Relaxed structures: NiAl(110) on LaAlO3(10−10) (rhombohedral perovskite structure)

The metal film is strained to fit the substrate, and the learned potential PET-MAD placed it. DFT then relaxed the substrate's upper half and the film's two nearest planes, with the rest of the film rigid.

The strained film alone (24 Al and 24 Ni atoms), relaxed in r2SCAN+rVV10:
48
Lattice="-2.028 4.9542 0 -12.1024 -4.9542 0 0 0 28.9029" pbc="T T F"
Al -9.835 -3.544 17.168
Al -5.803 -1.894 17.166
Al -10.859 -1.071 17.176
Al -1.773 -0.24 17.173
Al -6.813 0.585 17.176
Al -2.786 2.235 17.172
Ni -12.355 -3.128 17.319
Ni -8.32 -1.477 17.32
Ni -13.371 -0.652 17.319
Ni -4.285 0.171 17.319
Ni -9.334 0.998 17.319
Ni -5.301 2.652 17.317
Al -11.841 -4.365 19.28
Al -7.794 -2.709 19.285
Ni -10.302 -2.292 19.303
Al -12.84 -1.882 19.283
Al -3.762 -1.059 19.283
Ni -6.265 -0.637 19.302
Al -8.813 -0.233 19.285
Ni -11.319 0.19 19.304
Ni -2.234 1.015 19.31
Al -4.778 1.417 19.279
Ni -7.28 1.84 19.303
Ni -3.247 3.489 19.302
Al -10.027 -3.623 21.348
Ni -12.551 -3.21 21.348
Al -5.993 -1.971 21.348
Ni -8.517 -1.559 21.348
Al -11.041 -1.146 21.348
Ni -13.565 -0.733 21.348
Al -1.958 -0.32 21.348
Ni -4.482 0.093 21.348
Al -7.006 0.506 21.348
Ni -9.531 0.918 21.348
Al -2.972 2.157 21.348
Ni -5.497 2.57 21.348
Al -12.044 -4.449 23.368
Al -8.01 -2.797 23.368
Ni -10.534 -2.384 23.368
Al -13.058 -1.972 23.368
Al -3.975 -1.146 23.368
Ni -6.5 -0.733 23.368
Al -9.024 -0.32 23.368
Ni -11.548 0.093 23.368
Ni -2.465 0.918 23.368
Al -4.989 1.331 23.368
Ni -7.514 1.744 23.368
Ni -3.479 3.396 23.368

The substrate's slab alone (12 Al, 12 La and 36 O atoms), relaxed in r2SCAN+rVV10:
60
Lattice="-2.028 4.9542 0 -12.1024 -4.9542 0 0 0 28.9029" pbc="T T F"
O -9.143 -3.412 5.501
O -4.887 3.45 5.5
La -1.154 -0.43 6.414
La -9.204 1.975 6.414
O -8.427 -0.256 6.62
O -2.165 1.704 6.619
Al -4.099 -1.662 6.667
Al -12.167 0.79 6.667
O -12.676 -0.862 6.94
O -5.618 -0.837 6.939
O -11.534 -3.302 7.311
O -6.52 1.701 7.312
Al -7.066 -0.016 7.87
Al -1.026 2.49 7.869
La -10.05 -1.262 8.011
La -4.028 1.285 8.011
O -3.108 -1.03 8.05
O -11.018 1.033 8.05
O -7.554 -1.738 8.636
O -2.582 3.373 8.636
O -8.498 0.82 8.993
O -1.46 0.888 8.992
O -12.173 -1.861 9.473
O -5.961 0.223 9.473
La -11.146 -4.558 9.594
Al -2.006 -0.817 9.596
Al -10.082 1.654 9.596
La -7.12 2.866 9.595
O -9.612 -2.408 10.194
O -4.518 2.408 10.194
O -3.478 -0.042 10.493
O -10.588 0.069 10.494
Al -11.103 -1.662 11.062
La -8.02 -0.386 11.054
Al -5.059 0.831 11.063
La -1.965 2.083 11.053
O -7.15 -2.687 11.174
O -2.959 4.333 11.173
O -11.653 -3.367 11.652
O -6.646 1.661 11.652
O -12.552 -0.893 12.02
O -5.552 -0.734 12.02
O -9.999 -1.465 12.611
O -4.133 1.465 12.611
La -3.062 -1.208 12.653
La -11.11 1.191 12.652
Al -6.045 -2.458 12.781
Al -14.113 -0.01 12.78
O -8.625 0.779 13.333
O -1.579 0.828 13.333
O -7.489 -1.632 13.72
O -2.461 3.343 13.719
O -10.955 -4.175 14.036
Al -9.012 -0.812 13.984
Al -2.971 1.691 13.984
O -6.715 2.725 14.036
La -11.957 -2.044 14.245
La -5.935 0.505 14.245
O -10.257 -0.946 15.145
O -3.952 0.912 15.144

The strained film alone (24 Al and 24 Ni atoms), relaxed in r2SCAN+rVV10:
48
Lattice="-2.028 4.9542 0 -12.1024 -4.9542 0 0 0 28.9029" pbc="T T F"
Al -10.254 -3.816 17.033
Al -6.22 -2.165 17.033
Al -11.268 -1.339 17.033
Al -2.185 -0.514 17.033
Al -7.234 0.312 17.033
Al -3.199 1.963 17.033
Ni -8.744 -1.752 17.183
Ni -4.71 -0.101 17.183
Ni -9.758 0.725 17.183
Ni -0.675 1.551 17.183
Ni -5.723 2.376 17.183
Ni -1.689 4.028 17.183
Al -8.236 -2.99 19.151
Ni -10.76 -2.578 19.171
Al -4.202 -1.339 19.151
Ni -6.726 -0.926 19.171
Al -9.25 -0.513 19.151
Ni -11.774 -0.101 19.171
Al -0.168 0.312 19.151
Ni -2.692 0.725 19.171
Al -5.216 1.138 19.151
Ni -7.74 1.551 19.171
Al -1.182 2.789 19.151
Ni -3.706 3.202 19.171
Al -10.252 -3.816 21.217
Al -6.218 -2.164 21.217
Ni -8.742 -1.752 21.217
Al -11.266 -1.339 21.217
Al -2.184 -0.513 21.217
Ni -4.708 -0.1 21.217
Al -7.232 0.313 21.217
Ni -9.756 0.726 21.217
Ni -0.674 1.551 21.217
Al -3.198 1.964 21.217
Ni -5.722 2.377 21.217
Ni -1.688 4.028 21.217
Al -8.235 -2.99 23.238
Ni -10.759 -2.577 23.238
Al -4.201 -1.339 23.238
Ni -6.725 -0.926 23.238
Al -9.249 -0.513 23.238
Ni -11.773 -0.1 23.238
Al -0.167 0.313 23.238
Ni -2.691 0.726 23.238
Al -5.215 1.138 23.238
Ni -7.739 1.551 23.238
Al -1.181 2.79 23.238
Ni -3.705 3.203 23.238
